Relaxed structures: Pnma TaVO5(100) on P-4m2 AlInP2(100) [zincblende (110)]

3 cells of TaVO5(100) on 5 of AlInP2(100), with [010] along [001]; the film is strained by +2.7% and −4.1% in the plane and +0.8% along its normal. The learned potential PET-MAD placed the film on the substrate, for up to three pairs of terminations. DFT then relaxed up to 6 Å on each side of the interface, with the rest of the substrate held and the rest of the film rigid, and the same atoms of each slab alone.

The interface (25 Al, 25 In, 120 O, 50 P, 24 Ta and 24 V atoms), relaxed in r2SCAN+rVV10:
268
Lattice="0 5.688 0 -19.9981 0 0 0 0 57.6" pbc="T T F"
P -18.003 3.938 7.125
P -14.004 3.938 7.125
P -10.004 3.938 7.125
P -6.004 3.938 7.125
P -2.005 3.938 7.125
In -16.004 5.266 7.708
In -12.005 5.266 7.708
In -8.005 5.266 7.708
In -4.005 5.266 7.708
In -0.006 5.266 7.708
Al -17.997 2.82 9.214
Al -13.998 2.82 9.214
Al -9.998 2.82 9.214
Al -5.999 2.82 9.214
Al -1.999 2.82 9.214
P -15.999 1.528 9.263
P -11.999 1.528 9.263
P -8 1.528 9.263
P -4 1.528 9.263
P 0 1.528 9.263
P -17.997 4.105 11.256
P -13.997 4.105 11.256
P -9.998 4.105 11.256
P -5.998 4.105 11.256
P -1.998 4.105 11.256
In -19.996 5.67 11.304
In -15.996 5.67 11.304
In -11.996 5.67 11.304
In -7.997 5.67 11.304
In -3.997 5.67 11.304
P -15.998 1.55 13.272
P -11.999 1.55 13.272
P -7.999 1.55 13.272
P -4 1.55 13.272
P 0 1.55 13.272
Al -17.998 2.844 13.272
Al -13.999 2.844 13.272
Al -9.999 2.844 13.272
Al -5.999 2.844 13.272
Al -2 2.844 13.272
In -15.998 0 15.272
In -11.999 0 15.272
In -7.999 0 15.272
In -4 0 15.272
In 0 0 15.272
P -17.998 4.138 15.272
P -13.999 4.138 15.272
P -9.999 4.138 15.272
P -5.999 4.138 15.272
P -2 4.138 15.272
P -15.998 1.55 17.271
P -11.999 1.55 17.271
P -7.999 1.55 17.271
P -4 1.55 17.271
P 0 1.55 17.271
Al -17.998 2.844 17.271
Al -13.999 2.844 17.271
Al -9.999 2.844 17.271
Al -5.999 2.844 17.271
Al -2 2.844 17.271
In -15.998 0 19.271
In -11.999 0 19.271
In -7.999 0 19.271
In -4 0 19.271
In 0 0 19.271
P -17.998 4.138 19.271
P -13.999 4.138 19.271
P -9.999 4.138 19.271
P -5.999 4.138 19.271
P -2 4.138 19.271
Al -17.978 2.824 21.239
Al -13.973 2.83 21.231
Al -10.055 2.815 21.238
Al -2.073 2.816 21.246
P -15.981 1.528 21.31
P -8.004 1.575 21.262
P -0.022 1.56 21.265
Al -5.97 2.842 21.269
P -12.008 1.477 21.379
P -4.032 1.468 21.378
P -10.041 4.12 23.197
P -17.963 4.209 23.176
P -13.939 4.18 23.155
P -2.15 4.159 23.189
In -8.033 5.63 23.19
In -0.086 5.588 23.224
P -6.01 4.113 23.272
In -15.929 0.05 23.425
In -11.96 0.075 23.593
In -4.094 0.1 23.61
Al -17.937 2.495 24.747
P -0.018 1.523 25.109
Al -14.023 2.816 25.078
Al -2.017 2.821 25.125
Al -6.112 2.765 25.238
Al -9.87 2.884 25.202
P -8.044 1.306 25.316
P -15.994 1.506 25.546
P -11.906 1.734 25.742
P -4.058 1.645 25.776
O -14.011 4.318 26.056
O -9.213 4.243 26.179
O -1.565 4.135 26.278
O -6.595 4.005 26.461
V -7.873 5.019 26.909
O -19.487 2.944 27.622
V -0.609 4.258 27.65
O -6.614 0.736 27.652
V -14.034 4.537 27.707
O -19.876 0.131 27.756
O -13.481 0.427 28.075
O -15.658 4.299 28.235
O -13.095 3.265 28.313
Ta -5.201 1.326 28.594
Ta -11.966 1.597 28.592
O -8.386 4.7 28.568
Ta -18.831 1.472 28.809
O -4.475 3.099 28.846
O -10.898 0.077 28.981
O -10.599 2.912 29.035
O -1.678 3.994 28.966
O -3.98 0.025 29.085
O -17.688 0.055 29.283
O -17.634 2.823 29.438
Ta -16.547 4.316 29.944
Ta -9.783 4.433 29.871
Ta -3.339 4.107 29.981
O -6.208 1.459 30.233
O -0.072 1.536 30.163
O -12.823 1.562 30.353
O -15.242 0.125 30.597
O -8.805 0.395 30.722
O -15.207 2.969 30.66
O -8.444 3.145 30.741
O -2.671 2.403 30.847
V -14.398 1.526 31.069
V -7.754 1.637 31.079
O -2.048 5.397 31.075
V -1.474 1.264 31.222
O -4.368 4.34 31.585
O -10.768 4.382 31.617
O -17.452 4.402 31.668
O -14.169 1.531 32.769
O -7.503 1.531 32.769
O -0.838 1.531 32.769
V -17.831 4.37 33.337
V -11.165 4.37 33.337
V -4.499 4.37 33.337
O -18.683 0.094 33.745
O -12.017 0.094 33.745
O -5.351 0.094 33.745
O -18.639 2.942 33.738
O -11.973 2.942 33.738
O -5.307 2.942 33.738
O -16.399 4.342 34.24
O -9.733 4.342 34.24
O -3.067 4.342 34.24
Ta -19.914 1.532 34.488
Ta -13.248 1.532 34.488
Ta -6.582 1.532 34.488
O -14.289 0.116 35.204
O -7.623 0.116 35.204
O -0.957 0.116 35.204
O -14.282 2.96 35.197
O -7.616 2.96 35.197
O -0.95 2.96 35.197
Ta -15.323 4.377 35.915
Ta -8.657 4.377 35.915
Ta -1.991 4.377 35.915
O -18.837 1.569 36.163
O -12.171 1.569 36.163
O -5.505 1.569 36.163
O -16.56 0.125 36.659
O -9.894 0.125 36.659
O -3.228 0.125 36.659
O -16.594 2.967 36.668
O -9.928 2.967 36.668
O -3.262 2.967 36.668
V -17.405 1.539 37.066
V -10.739 1.539 37.066
V -4.073 1.539 37.066
O -14.398 4.38 37.63
O -7.732 4.38 37.63
O -1.066 4.38 37.63
O -17.725 1.539 38.765
O -11.059 1.539 38.765
O -4.393 1.539 38.765
V -14.068 4.393 39.328
V -7.402 4.393 39.328
V -0.736 4.393 39.328
O -19.931 0.138 39.719
O -13.265 0.138 39.719
O -6.599 0.138 39.719
O -19.876 2.986 39.734
O -13.21 2.986 39.734
O -6.544 2.986 39.734
O -15.497 4.409 40.236
O -8.831 4.409 40.236
O -2.165 4.409 40.236
Ta -18.652 1.54 40.48
Ta -11.986 1.54 40.48
Ta -5.32 1.54 40.48
O -17.623 0.11 41.192
O -10.957 0.11 41.192
O -4.291 0.11 41.192
O -17.61 2.958 41.19
O -10.944 2.958 41.19
O -4.278 2.958 41.19
Ta -16.578 4.381 41.909
Ta -9.912 4.381 41.909
Ta -3.246 4.381 41.909
O -19.733 1.508 42.151
O -13.067 1.508 42.151
O -6.401 1.508 42.151
O -15.307 0.101 42.657
O -8.641 0.101 42.657
O -1.975 0.101 42.657
O -15.349 2.942 42.658
O -8.683 2.942 42.658
O -2.017 2.942 42.658
V -14.497 1.53 43.058
V -7.83 1.53 43.058
V -1.165 1.53 43.058
O -17.507 4.377 43.623
O -10.841 4.377 43.623
O -4.175 4.377 43.623
O -14.302 1.54 44.782
O -7.636 1.54 44.782
O -0.969 1.54 44.782
V -18.04 4.401 45.232
V -11.374 4.401 45.232
V -4.708 4.401 45.232
O -18.859 0.127 45.51
O -12.193 0.127 45.51
O -5.527 0.127 45.51
O -18.904 3.024 45.54
O -12.238 3.024 45.54
O -5.572 3.024 45.54
O -16.601 4.387 46.273
O -9.935 4.387 46.273
O -3.269 4.387 46.273
Ta -13.356 1.545 46.542
Ta -6.69 1.545 46.542
Ta -0.024 1.545 46.542
O -14.252 0.072 47.321
O -7.586 0.072 47.321
O -0.92 0.072 47.321
O -14.286 2.988 47.33
O -7.62 2.988 47.33
O -0.954 2.988 47.33
O -18.539 1.555 47.77
O -11.873 1.555 47.77
O -5.207 1.555 47.77
Ta -15.57 4.392 47.786
Ta -8.904 4.392 47.786
Ta -2.238 4.392 47.786
O -16.361 0.065 48.889
O -9.695 0.065 48.889
O -3.029 0.065 48.889
O -16.376 3.051 48.906
O -9.71 3.051 48.906
O -3.044 3.051 48.906
V -17.331 1.553 49.049
V -10.665 1.553 49.049
V -3.999 1.553 49.049
O -18.056 1.542 50.446
O -11.39 1.542 50.446
O -4.724 1.542 50.446

The strained slab of Pnma TaVO5(100) alone (120 O, 24 Ta and 24 V atoms), relaxed in r2SCAN+rVV10:
168
Lattice="0 5.688 0 -19.9981 0 0 0 0 38.4" pbc="T T F"
O -14.698 4.338 6.942
O -8.05 4.336 6.949
O -1.377 4.336 6.944
O -19.8 2.677 8.432
O -13.133 2.672 8.429
O -6.464 2.679 8.425
V -14.018 4.214 8.352
V -7.355 4.218 8.352
V -0.69 4.218 8.351
O -13.014 5.645 8.639
O -19.684 5.651 8.629
O -6.353 5.652 8.627
Ta -18.927 1.437 9.618
Ta -12.257 1.437 9.619
Ta -5.597 1.439 9.616
O -15.277 4.204 9.59
O -8.601 4.204 9.602
O -1.944 4.21 9.595
O -17.529 0.169 10.132
O -10.855 0.172 10.134
O -4.2 0.169 10.133
O -17.763 2.951 10.059
O -11.095 2.955 10.052
O -4.431 2.952 10.057
Ta -16.715 4.301 10.851
Ta -10.049 4.301 10.854
Ta -3.386 4.302 10.852
O -19.965 1.477 11.129
O -13.292 1.484 11.133
O -6.639 1.483 11.125
O -15.729 2.675 11.791
O -9.073 2.668 11.795
O -2.397 2.678 11.792
O -15.434 5.582 11.911
O -8.77 5.577 11.921
O -2.111 5.585 11.916
V -14.747 1.391 12.152
V -8.087 1.388 12.155
V -1.419 1.391 12.154
O -17.653 4.355 12.62
O -10.992 4.354 12.619
O -4.325 4.353 12.62
O -14.229 1.52 13.766
O -7.563 1.52 13.766
O -0.897 1.52 13.766
V -17.89 4.358 14.334
V -11.224 4.358 14.334
V -4.558 4.358 14.334
O -18.742 0.083 14.742
O -12.076 0.083 14.742
O -5.41 0.083 14.742
O -18.698 2.931 14.735
O -12.032 2.931 14.735
O -5.366 2.931 14.735
O -16.458 4.331 15.237
O -9.792 4.331 15.237
O -3.126 4.331 15.237
Ta -19.973 1.521 15.485
Ta -13.307 1.521 15.485
Ta -6.641 1.521 15.485
O -14.348 0.104 16.201
O -7.682 0.104 16.201
O -1.016 0.104 16.201
O -14.341 2.949 16.194
O -7.675 2.949 16.194
O -1.009 2.949 16.194
Ta -15.382 4.365 16.912
Ta -8.716 4.365 16.912
Ta -2.05 4.365 16.912
O -18.896 1.558 17.16
O -12.23 1.558 17.16
O -5.564 1.558 17.16
O -16.619 0.113 17.656
O -9.953 0.113 17.656
O -3.287 0.113 17.656
O -16.653 2.956 17.664
O -9.987 2.956 17.664
O -3.321 2.956 17.664
V -17.464 1.528 18.063
V -10.798 1.528 18.063
V -4.132 1.528 18.063
O -14.457 4.369 18.627
O -7.791 4.369 18.627
O -1.125 4.369 18.627
O -17.784 1.528 19.762
O -11.118 1.528 19.762
O -4.452 1.528 19.762
V -14.127 4.381 20.325
V -7.461 4.381 20.325
V -0.795 4.381 20.325
O -19.99 0.127 20.716
O -13.324 0.127 20.716
O -6.658 0.127 20.716
O -19.935 2.974 20.731
O -13.269 2.974 20.731
O -6.603 2.974 20.731
O -15.556 4.398 21.233
O -8.89 4.398 21.233
O -2.224 4.398 21.233
Ta -18.712 1.528 21.477
Ta -12.046 1.528 21.477
Ta -5.38 1.528 21.477
O -17.682 0.099 22.189
O -11.016 0.099 22.189
O -4.35 0.099 22.189
O -17.669 2.947 22.187
O -11.003 2.947 22.187
O -4.337 2.947 22.187
Ta -16.637 4.37 22.906
Ta -9.971 4.37 22.906
Ta -3.305 4.37 22.906
O -19.792 1.497 23.148
O -13.126 1.497 23.148
O -6.46 1.497 23.148
O -15.367 0.09 23.654
O -8.7 0.09 23.654
O -2.034 0.09 23.654
O -15.408 2.93 23.655
O -8.742 2.93 23.655
O -2.076 2.93 23.655
V -14.556 1.518 24.055
V -7.89 1.518 24.055
V -1.224 1.518 24.055
O -17.566 4.366 24.62
O -10.9 4.366 24.62
O -4.234 4.366 24.62
O -14.361 1.529 25.779
O -7.695 1.529 25.779
O -1.028 1.529 25.779
V -18.099 4.39 26.229
V -11.433 4.39 26.229
V -4.767 4.39 26.229
O -18.918 0.116 26.507
O -12.252 0.116 26.507
O -5.586 0.116 26.507
O -18.963 3.012 26.536
O -12.297 3.012 26.536
O -5.631 3.012 26.536
O -16.66 4.376 27.27
O -9.994 4.376 27.27
O -3.328 4.376 27.27
Ta -13.415 1.534 27.539
Ta -6.749 1.534 27.539
Ta -0.083 1.534 27.539
O -14.311 0.06 28.318
O -7.645 0.06 28.318
O -0.979 0.06 28.318
O -14.345 2.977 28.327
O -7.679 2.977 28.327
O -1.013 2.977 28.327
O -18.598 1.543 28.767
O -11.932 1.543 28.767
O -5.266 1.543 28.767
Ta -15.629 4.38 28.783
Ta -8.963 4.38 28.783
Ta -2.297 4.38 28.783
O -16.42 0.054 29.886
O -9.754 0.054 29.886
O -3.088 0.054 29.886
O -16.435 3.039 29.902
O -9.769 3.039 29.902
O -3.103 3.039 29.902
V -17.391 1.542 30.046
V -10.724 1.542 30.046
V -4.058 1.542 30.046
O -18.115 1.53 31.443
O -11.449 1.53 31.443
O -4.783 1.53 31.443

The interface (25 Al, 25 In, 120 O, 50 P, 24 Ta and 24 V atoms), relaxed in r2SCAN+rVV10:
268
Lattice="0 5.688 0 -19.9981 0 0 0 0 57.6" pbc="T T F"
P -16.001 1.447 6.68
P -12.002 1.447 6.68
P -8.002 1.447 6.68
P -4.002 1.447 6.68
P -0.003 1.447 6.68
Al -18 2.474 7.354
Al -14.001 2.474 7.354
Al -10.001 2.474 7.354
Al -6.002 2.474 7.354
Al -2.002 2.474 7.354
In -15.997 0.021 8.805
In -11.997 0.021 8.805
In -7.998 0.021 8.805
In -3.998 0.021 8.805
In 0.002 0.021 8.805
P -17.998 4.163 8.972
P -13.998 4.163 8.972
P -9.999 4.163 8.972
P -5.999 4.163 8.972
P -2 4.163 8.972
P -15.997 1.526 10.891
P -11.998 1.526 10.891
P -7.998 1.526 10.891
P -3.999 1.526 10.891
P 0.001 1.526 10.891
Al -17.997 2.829 10.949
Al -13.997 2.829 10.949
Al -9.998 2.829 10.949
Al -5.998 2.829 10.949
Al -1.998 2.829 10.949
In -15.998 0 12.921
In -11.999 0 12.921
In -7.999 0 12.921
In -4 0 12.921
In 0 0 12.921
P -17.998 4.138 12.921
P -13.999 4.138 12.921
P -9.999 4.138 12.921
P -5.999 4.138 12.921
P -2 4.138 12.921
P -15.998 1.55 14.92
P -11.999 1.55 14.92
P -7.999 1.55 14.92
P -4 1.55 14.92
P 0 1.55 14.92
Al -17.998 2.844 14.92
Al -13.999 2.844 14.92
Al -9.999 2.844 14.92
Al -5.999 2.844 14.92
Al -2 2.844 14.92
In -15.998 0 16.92
In -11.999 0 16.92
In -7.999 0 16.92
In -4 0 16.92
In 0 0 16.92
P -17.998 4.138 16.92
P -13.999 4.138 16.92
P -9.999 4.138 16.92
P -5.999 4.138 16.92
P -2 4.138 16.92
P -15.998 1.55 18.92
P -11.999 1.55 18.92
P -7.999 1.55 18.92
P -4 1.55 18.92
P 0 1.55 18.92
Al -17.998 2.844 18.92
Al -13.999 2.844 18.92
Al -9.999 2.844 18.92
Al -5.999 2.844 18.92
Al -2 2.844 18.92
In -15.973 0.004 20.926
In -12.028 0.008 20.942
P -17.984 4.123 20.926
P -10.014 4.133 20.908
P -6.002 4.1 20.947
P -2.006 4.11 20.927
In -7.994 5.673 20.907
In -4.008 5.674 20.905
In -0.001 5.664 20.895
P -13.998 4.097 20.975
P -8.008 1.537 22.935
P -4.008 1.521 22.918
P -0.003 1.539 22.91
P -15.974 1.551 22.944
Al -10.026 2.842 22.929
P -12.021 1.542 22.975
Al -17.987 2.832 22.961
Al -5.998 2.836 23.012
Al -2.015 2.837 22.974
Al -13.991 2.899 23.098
In -19.984 5.292 24.478
In -8.011 5.276 24.504
In -4.008 5.375 24.638
In -16.061 5.399 24.656
In -11.928 5.455 24.764
P -18.023 3.897 25.045
P -9.996 3.894 24.999
P -1.99 3.946 25.047
P -6.009 3.938 25.108
P -13.995 4.064 25.202
O -16.891 1.058 26.281
O -3.978 1.094 26.353
O -11.114 0.983 26.558
O -9.07 5.308 27.805
V -16.658 0.994 27.881
V -10.129 1.022 27.851
V -3.423 1.133 27.876
O -9.261 2.553 27.954
O -2.582 2.646 28.13
O -2.44 5.404 28.124
O -15.973 5.104 28.214
O -15.65 2.356 28.312
O -18.145 1.14 28.763
O -4.77 1.066 28.966
Ta -8.363 3.923 29.008
Ta -14.781 3.871 29.141
Ta -1.595 3.965 29.155
O -11.086 0.882 29.279
O -13.648 5.433 29.365
O -7.105 2.556 29.522
O -0.384 2.527 29.597
O -13.361 2.611 29.585
O -7.136 5.341 29.584
O -0.282 5.306 29.63
Ta -19.331 1.114 30.308
Ta -6.159 1.095 30.31
Ta -12.691 1.022 30.387
O -9.46 3.981 30.476
O -2.596 4.006 30.684
O -15.634 3.887 30.778
O -18.1 2.603 31.112
O -17.987 5.419 31.122
O -4.94 2.56 31.226
O -11.911 4.993 31.321
O -4.965 5.362 31.264
O -11.415 2.229 31.492
V -17.244 3.976 31.544
V -10.816 3.783 31.627
V -4.122 3.963 31.6
O -13.735 1.105 32.043
O -7.048 1.134 32.061
O -0.219 1.107 32.081
O -16.937 3.967 33.218
O -10.271 3.967 33.218
O -3.605 3.967 33.218
V -13.933 1.128 33.786
V -7.266 1.128 33.786
V -0.6 1.128 33.786
O -14.741 2.556 34.187
O -8.075 2.556 34.187
O -1.409 2.556 34.187
O -14.784 5.404 34.194
O -8.118 5.404 34.194
O -1.452 5.404 34.194
O -19.166 1.156 34.689
O -12.5 1.156 34.689
O -5.834 1.156 34.689
Ta -16.015 3.966 34.938
Ta -9.349 3.966 34.938
Ta -2.683 3.966 34.938
O -17.049 2.538 35.647
O -10.383 2.538 35.647
O -3.717 2.538 35.647
O -17.056 5.382 35.653
O -10.39 5.382 35.653
O -3.724 5.382 35.653
Ta -18.09 1.121 36.364
Ta -11.424 1.121 36.364
Ta -4.758 1.121 36.364
O -14.938 3.929 36.612
O -8.272 3.929 36.612
O -1.606 3.929 36.612
O -19.361 2.531 37.117
O -12.695 2.531 37.117
O -6.029 2.531 37.117
O -19.327 5.373 37.108
O -12.661 5.373 37.108
O -5.995 5.373 37.108
V -13.506 3.959 37.516
V -6.84 3.959 37.516
V -0.174 3.959 37.516
O -17.166 1.118 38.08
O -10.499 1.118 38.08
O -3.833 1.118 38.08
O -13.827 3.959 39.215
O -7.16 3.959 39.215
O -0.494 3.959 39.215
V -16.835 1.105 39.777
V -10.169 1.105 39.777
V -3.503 1.105 39.777
O -15.978 2.512 40.183
O -9.312 2.512 40.183
O -2.646 2.512 40.183
O -16.032 5.36 40.169
O -9.366 5.36 40.169
O -2.7 5.36 40.169
O -18.264 1.089 40.686
O -11.598 1.089 40.686
O -4.932 1.089 40.686
Ta -14.754 3.958 40.93
Ta -8.088 3.958 40.93
Ta -1.422 3.958 40.93
O -13.711 2.54 41.639
O -7.045 2.54 41.639
O -0.379 2.54 41.639
O -13.724 5.388 41.642
O -7.058 5.388 41.642
O -0.392 5.388 41.642
Ta -19.346 1.117 42.358
Ta -12.68 1.117 42.358
Ta -6.014 1.117 42.358
O -15.834 3.99 42.601
O -9.168 3.99 42.601
O -2.502 3.99 42.601
O -18.116 2.556 43.108
O -11.45 2.556 43.108
O -4.784 2.556 43.108
O -18.075 5.397 43.107
O -11.409 5.397 43.107
O -4.743 5.397 43.107
V -17.264 3.968 43.507
V -10.598 3.968 43.507
V -3.932 3.968 43.507
O -13.609 1.121 44.072
O -6.943 1.121 44.072
O -0.277 1.121 44.072
O -17.069 3.958 45.232
O -10.403 3.958 45.232
O -3.737 3.958 45.232
V -14.142 1.097 45.682
V -7.475 1.097 45.682
V -0.809 1.097 45.682
O -15.005 2.474 45.989
O -8.339 2.474 45.989
O -1.673 2.474 45.989
O -14.96 5.371 45.96
O -8.294 5.371 45.96
O -1.628 5.371 45.96
O -19.368 1.111 46.723
O -12.702 1.111 46.723
O -6.036 1.111 46.723
Ta -16.123 3.953 46.991
Ta -9.457 3.953 46.991
Ta -2.791 3.953 46.991
O -17.053 2.51 47.779
O -10.387 2.51 47.779
O -3.721 2.51 47.779
O -17.02 5.426 47.77
O -10.354 5.426 47.77
O -3.688 5.426 47.77
Ta -18.337 1.106 48.236
Ta -11.671 1.106 48.236
Ta -5.005 1.106 48.236
O -14.64 3.943 48.219
O -7.974 3.943 48.219
O -1.308 3.943 48.219
O -19.128 5.433 49.338
O -12.462 5.433 49.338
O -5.796 5.433 49.338
O -19.143 2.447 49.355
O -12.477 2.447 49.355
O -5.811 2.447 49.355
V -13.433 3.945 49.498
V -6.767 3.945 49.498
V -0.101 3.945 49.498
O -14.158 3.956 50.896
O -7.492 3.956 50.896
O -0.826 3.956 50.896
